Crystal record: Sc2Pt2Ga (Immm)

The starting structure is a guess, made by putting other elements into a known structure and scaling its cell.

Method
r2SCAN: meta-GGA DFT (our DFT code), gave the structure
HSE06: hybrid DFT (our DFT code), at the r2SCAN geometry
PBEsol: plane-wave DFT (our DFT code), relaxed for itself
HISS+SOC: hybrid DFT (our DFT code), at the r2SCAN geometry

Computing times, on virtual CPUs of a shared Intel Xeon server
Method | k-points | One run
r2SCAN (our DFT code) | 10×10×10 | 2.6 min on 1 CPU
r2SCAN (VASP) | 10×10×10 | not given
PBEsol (our DFT code) | 10×10×10 | 60 s on 1 CPU
r2SCAN+SOC (our DFT code) | 10×10×10 | 1.8 min on 2 CPUs
mBEEF (VASP) | 10×10×10 | not given
HSE06 (our DFT code) | 10×10×10 | 73 s on 12 CPUs
HISS+SOC (our DFT code) | 10×10×10 | 4.4 min on 16 CPUs
One run is the wall time to compute the 5-atom cell from scratch, at fixed geometry with those k-points, plus any analysis of its bands, orbitals and charges, which differs between methods.

HSE06 tends to make a metal's bands too wide and its moments too large, so a GGA is often nearer to measurement. HISS+SOC tends to make a metal's bands too wide and its moments too large, so a GGA is often nearer to measurement. HISS is a doubly range-separated hybrid on PBE, with exact exchange only at middle range. The density of states is a broadened average over interpolated bands, and can be 20% or more from the value at the Fermi level itself.

Structure
The crystal is orthorhombic (Immm). Its primitive cell in JSON:
{"lattice_angstrom": [[-2.1321, 2.7456, 3.8744], [2.1321, -2.7456, 3.8744], [2.1321, 2.7456, -3.8744]], "species": ["Sc", "Sc", "Ga", "Pt", "Pt"], "fractional": [[0.3026, 0.3026, 0.0], [0.6974, 0.6974, 0.0], [0.0, 0.5, 0.5], [0.2618, 0.0, 0.2618], [0.7382, 0.0, 0.7382]]}

Properties
Formation energy (eV/atom): r2SCAN gives −1.163, PBEsol gives −1.070
Volume per atom (Å³): r2SCAN gives 18.14, PBEsol gives 17.81
Bulk modulus (GPa): PBEsol gives 141
Density of states at E_F (states/eV per atom): r2SCAN gives 0.56, HSE06 gives 0.38, PBEsol gives 0.63, HISS+SOC gives 0.35
Shear modulus (GPa): PBEsol gives 44
Debye temperature from elasticity (K): PBEsol gives 266
Highest phonon at Γ (cm⁻¹): PBEsol gives 251

It has no band gap in r2SCAN. It has none in HSE06 or HISS+SOC either.

Stability
At 0 K, PBEsol finds no imaginary vibration at the zone centre.